Relaxed structures: Fm-3m SrTe(100) on F-43m BAs(110)

3 cells of SrTe(100) on 4 of BAs(110), with [001] along [1-10]; the film is strained by +1.2% and −4.6% in the plane and +0.7% along its normal. The learned potential PET-MAD placed the film on the substrate, for up to three pairs of terminations. DFT then relaxed up to 6 Å on each side of the interface, with the rest of the substrate held and the rest of the film rigid, and the same atoms of each slab alone.

The interface (56 As, 56 B, 18 Sr and 18 Te atoms), relaxed in r2SCAN+rVV10:
148
Lattice="-6.7606 0 0 -3.3803 -9.5609 0 0 0 56" pbc="T T F"
As -6.764 -8.444 7.018
As -3.384 -8.444 7.018
As -6.764 -3.664 7.018
As -3.384 -3.664 7.018
B -8.454 -7.442 7.545
B -5.073 -7.442 7.545
B -5.073 -2.662 7.545
B -1.693 -2.662 7.545
B -6.762 -4.785 8.844
B -3.381 -4.785 8.844
B -3.381 -0.005 8.844
B -0.001 -0.005 8.844
As -8.451 -5.95 8.859
As -5.071 -5.95 8.859
As -5.071 -1.169 8.859
As -1.69 -1.169 8.859
As -6.758 -8.373 10.545
As -3.378 -8.373 10.545
As -6.758 -3.592 10.545
As -3.378 -3.592 10.545
B -8.448 -7.178 10.562
B -5.068 -7.178 10.562
B -5.068 -2.397 10.562
B -1.688 -2.397 10.562
As -8.451 -5.976 12.237
As -5.07 -5.976 12.237
B -6.761 -4.78 12.237
B -3.38 -4.78 12.237
As -5.07 -1.195 12.237
As -1.69 -1.195 12.237
B -3.38 0 12.237
B 0 0 12.237
As -6.761 -8.366 13.927
As -3.38 -8.366 13.927
B -8.451 -7.171 13.927
B -5.07 -7.171 13.927
As -6.761 -3.585 13.927
As -3.38 -3.585 13.927
B -5.07 -2.39 13.927
B -1.69 -2.39 13.927
As -8.451 -5.976 15.618
As -5.07 -5.976 15.618
B -6.761 -4.78 15.618
B -3.38 -4.78 15.618
As -5.07 -1.195 15.618
As -1.69 -1.195 15.618
B -3.38 0 15.618
B 0 0 15.618
As -6.761 -8.366 17.308
As -3.38 -8.366 17.308
B -8.451 -7.171 17.308
B -5.07 -7.171 17.308
As -6.761 -3.585 17.308
As -3.38 -3.585 17.308
B -5.07 -2.39 17.308
B -1.69 -2.39 17.308
As -8.451 -5.976 18.998
As -5.07 -5.976 18.998
B -6.761 -4.78 18.998
B -3.38 -4.78 18.998
As -5.07 -1.195 18.998
As -1.69 -1.195 18.998
B -3.38 0 18.998
B 0 0 18.998
As -6.761 -8.366 20.688
As -3.38 -8.366 20.688
B -8.451 -7.171 20.688
B -5.07 -7.171 20.688
As -6.761 -3.585 20.688
As -3.38 -3.585 20.688
B -5.07 -2.39 20.688
B -1.69 -2.39 20.688
As -8.451 -5.976 22.378
As -5.07 -5.976 22.378
B -6.761 -4.78 22.378
B -3.38 -4.78 22.378
As -5.07 -1.195 22.378
As -1.69 -1.195 22.378
B -3.38 0 22.378
B 0 0 22.378
As -6.761 -8.366 24.068
As -3.38 -8.366 24.068
B -8.451 -7.171 24.068
B -5.07 -7.171 24.068
As -6.761 -3.585 24.068
As -3.38 -3.585 24.068
B -5.07 -2.39 24.068
B -1.69 -2.39 24.068
B -6.761 -4.788 25.745
B -6.761 -0.022 25.736
B -3.381 -0.025 25.738
As -8.454 -5.965 25.755
As -5.068 -5.966 25.755
B -3.381 -4.769 25.778
As -5.072 -1.215 25.766
As -1.69 -1.215 25.766
As -6.761 -8.328 27.407
As -3.381 -8.327 27.416
B -8.443 -7.167 27.416
B -5.08 -7.168 27.416
As -6.761 -3.596 27.484
As -3.381 -3.597 27.518
B -5.061 -2.418 27.453
B -1.701 -2.418 27.453
B -3.381 -0.253 28.713
B -6.762 -5.129 28.808
B -6.762 -0.228 28.767
B -3.382 -4.867 29.133
As -8.483 -6.108 29.246
As -5.041 -6.109 29.245
As -5.067 -1.24 29.242
As -1.695 -1.241 29.242
Te -3.385 -4.117 31.423
Sr -6.767 -4.203 32.028
Sr -3.387 -7.387 32.097
Sr -3.386 -0.981 32.218
Te -6.767 -7.409 32.405
Te -6.766 -1 32.477
Te -6.769 -4.211 35.485
Sr -6.769 -7.413 35.604
Te -3.389 -7.36 35.566
Te -3.388 -1.068 35.6
Sr -6.769 -1.006 35.646
Sr -3.389 -4.219 35.651
Te -6.769 -7.402 38.941
Sr -3.389 -7.402 38.941
Sr -6.769 -4.215 38.941
Te -3.389 -4.215 38.941
Te -6.769 -1.028 38.941
Sr -3.389 -1.028 38.941
Sr -6.769 -7.402 42.305
Te -3.389 -7.402 42.305
Te -6.769 -4.215 42.305
Sr -3.389 -4.215 42.305
Sr -6.769 -1.028 42.305
Te -3.389 -1.028 42.305
Te -6.765 -7.396 45.622
Te -3.385 -4.209 45.622
Te -6.765 -1.022 45.622
Sr -3.381 -7.399 45.67
Sr -6.762 -4.212 45.67
Sr -3.381 -1.025 45.67
Sr -6.765 -7.397 48.892
Sr -3.385 -4.21 48.892
Sr -6.765 -1.023 48.892
Te -3.385 -7.395 49.031
Te -6.765 -4.208 49.031
Te -3.385 -1.021 49.031

The strained slab of Fm-3m SrTe(100) alone (18 Sr and 18 Te atoms), relaxed in r2SCAN+rVV10:
36
Lattice="-6.7606 0 0 -3.3803 -9.5609 0 0 0 30.24" pbc="T T F"
Te -6.77 -7.407 6.712
Te -3.39 -4.223 6.712
Te -6.771 -1.035 6.712
Sr -3.39 -7.41 6.853
Sr -6.77 -4.224 6.851
Sr -3.394 -1.035 6.851
Sr -6.773 -7.412 10.073
Te -3.392 -7.411 10.122
Te -6.772 -4.224 10.12
Sr -3.391 -4.226 10.071
Sr -6.773 -1.039 10.072
Te -3.392 -1.037 10.12
Te -6.776 -7.415 13.439
Sr -3.395 -7.415 13.439
Sr -6.776 -4.228 13.439
Te -3.395 -4.228 13.439
Te -6.776 -1.041 13.439
Sr -3.395 -1.041 13.439
Sr -6.776 -7.415 16.802
Te -3.395 -7.415 16.802
Te -6.776 -4.228 16.802
Sr -3.395 -4.228 16.802
Sr -6.776 -1.041 16.802
Te -3.395 -1.041 16.802
Te -6.771 -7.41 20.12
Te -3.391 -4.223 20.12
Te -6.771 -1.036 20.12
Sr -3.388 -7.412 20.167
Sr -6.768 -4.225 20.167
Sr -3.388 -1.038 20.167
Sr -6.771 -7.41 23.389
Sr -3.391 -4.223 23.389
Sr -6.771 -1.036 23.389
Te -3.391 -7.408 23.529
Te -6.771 -4.221 23.529
Te -3.391 -1.034 23.529
